Relaxed surfaces of Ge2Ga3Fe6Mn3 (P-6m2)

Miller indices refer to the conventional cell with roughly a = 5.2 Å, c = 8.3 Å. A slab's termination, or an adsorbate's site, needn't be the most stable one. Unless it was free, the lattice is the bulk crystal's, which may come from another functional.

A (0001) slab (6 Fe, 3 Ga, 2 Ge and 3 Mn atoms, net moment 21.3 μB), relaxed in RPBE with the first 8 atoms held:
14
Lattice="5.1746 0 0 -2.5873 4.4813 0 0 0 20.6658" pbc="T T F"
Ga 0 0 5.676
Fe -1.293 2.241 5.991
Fe 1.293 2.241 5.991
Fe 0 4.48 5.991
Mn 1.322 0.763 8.094
Mn 3.853 0.763 8.094
Ga 0 2.988 8.094
Mn 2.587 2.955 8.094
Ga 0 0 10.346
Fe 2.587 0.012 10.259
Fe 1.304 2.235 10.259
Fe 3.87 2.235 10.259
Ge 2.587 1.494 12.318
Ge 0 2.988 12.294

A (0001) slab with N added as an adsorbate (6 Fe, 3 Ga, 2 Ge, 3 Mn and 1 N atoms, net moment 16.3 μB), relaxed in RPBE with the first 6 atoms held:
15
Lattice="5.1746 0 0 -2.5873 4.4813 0 0 0 20.6658" pbc="T T F"
Ge 2.587 1.494 5.853
Ge 0 2.988 5.873
Ga 0 0 7.868
Fe 2.587 0.01 7.908
Fe 1.302 2.236 7.908
Fe 3.872 2.236 7.908
Mn 1.35 0.779 10.028
Mn 3.825 0.779 10.028
Mn 2.588 2.922 10.028
Ga 0 2.987 10.018
Fe -1.289 2.244 12.132
Fe 1.288 2.244 12.132
Fe -0.001 4.475 12.132
Ga 0 0 12.192
N 2.587 1.494 13.104

A (0001) slab with N added as an adsorbate (6 Fe, 3 Ga, 2 Ge, 3 Mn and 1 N atoms, net moment 15.4 μB), relaxed in RPBE with the first 6 atoms held:
15
Lattice="5.1746 0 0 -2.5873 4.4813 0 0 0 20.6658" pbc="T T F"
Ge 2.587 1.494 5.853
Ge 0 2.988 5.873
Ga 0 0 7.868
Fe 2.587 0.01 7.908
Fe 1.302 2.236 7.908
Fe 3.872 2.236 7.908
Ga 0 2.988 10.002
Mn 1.35 0.78 10.05
Mn 3.824 0.78 10.05
Mn 2.587 2.922 10.05
Fe 2.587 0.048 12.148
Fe 1.335 2.217 12.148
Fe 3.839 2.217 12.148
Ga 0 0 12.205
N 0 2.988 13.019

A (0001) slab (6 Fe, 3 Ga, 2 Ge and 3 Mn atoms, net moment 15.4 μB), relaxed in RPBE with the first 6 atoms held:
14
Lattice="5.1746 0 0 -2.5873 4.4813 0 0 0 20.6658" pbc="T T F"
Ge 2.587 1.494 5.853
Ge 0 2.988 5.873
Ga 0 0 7.868
Fe 2.587 0.01 7.908
Fe 1.302 2.236 7.908
Fe 3.872 2.236 7.908
Mn 1.363 0.787 10.011
Mn 3.812 0.787 10.011
Mn 2.587 2.908 10.011
Ga 0 2.988 9.974
Fe 2.587 0.028 12.026
Fe 1.318 2.227 12.026
Fe 3.857 2.227 12.026
Ga 0 0 12.354

A (0001) slab with O added as an adsorbate (6 Fe, 3 Ga, 2 Ge, 3 Mn and 1 O atoms, net moment 21 μB), relaxed in RPBE with the first 6 atoms held:
15
Lattice="5.1746 0 0 -2.5873 4.4813 0 0 0 20.6658" pbc="T T F"
Ge 2.587 1.494 5.853
Ge 0 2.988 5.873
Ga 0 0 7.868
Fe 2.587 0.01 7.908
Fe 1.302 2.236 7.908
Fe 3.872 2.236 7.908
Mn 1.327 0.766 10.078
Mn 3.848 0.766 10.078
Mn 2.587 2.949 10.078
Ga 0 2.987 10.068
Ga 0 0 12.236
Fe -1.261 2.259 12.247
Fe 1.261 2.259 12.247
Fe 0 4.444 12.247
O 2.587 1.494 13.345

A (0001) slab with O added as an adsorbate (6 Fe, 3 Ga, 2 Ge, 3 Mn and 1 O atoms, net moment 21.5 μB), relaxed in RPBE with the first 6 atoms held:
15
Lattice="5.1746 0 0 -2.5873 4.4813 0 0 0 20.6658" pbc="T T F"
Ge 2.587 1.494 5.853
Ge 0 2.988 5.873
Ga 0 0 7.868
Fe 2.587 0.01 7.908
Fe 1.302 2.236 7.908
Fe 3.872 2.236 7.908
Mn 1.338 0.772 10.079
Mn 3.837 0.772 10.079
Mn 2.587 2.937 10.079
Ga 0 2.988 10.094
Ga 0 0 12.198
Fe 2.587 0.011 12.331
Fe 1.303 2.235 12.331
Fe 3.871 2.235 12.331
O 0 2.988 13.499

A (0001) slab (6 Fe, 3 Ga, 2 Ge and 3 Mn atoms, net moment 21.9 μB), relaxed in RPBE with the first 6 atoms held:
14
Lattice="5.1746 0 0 -2.5873 4.4813 0 0 0 20.6658" pbc="T T F"
Ge 2.587 1.494 5.853
Ge 0 2.988 5.873
Ga 0 0 7.868
Fe 2.587 0.01 7.908
Fe 1.302 2.236 7.908
Fe 3.872 2.236 7.908
Ga 0 2.988 10.044
Mn 1.307 0.755 10.127
Mn 3.867 0.755 10.127
Mn 2.587 2.972 10.127
Fe -1.285 2.246 12.205
Fe 1.285 2.246 12.205
Fe 0 4.471 12.205
Ga 0 0 12.551
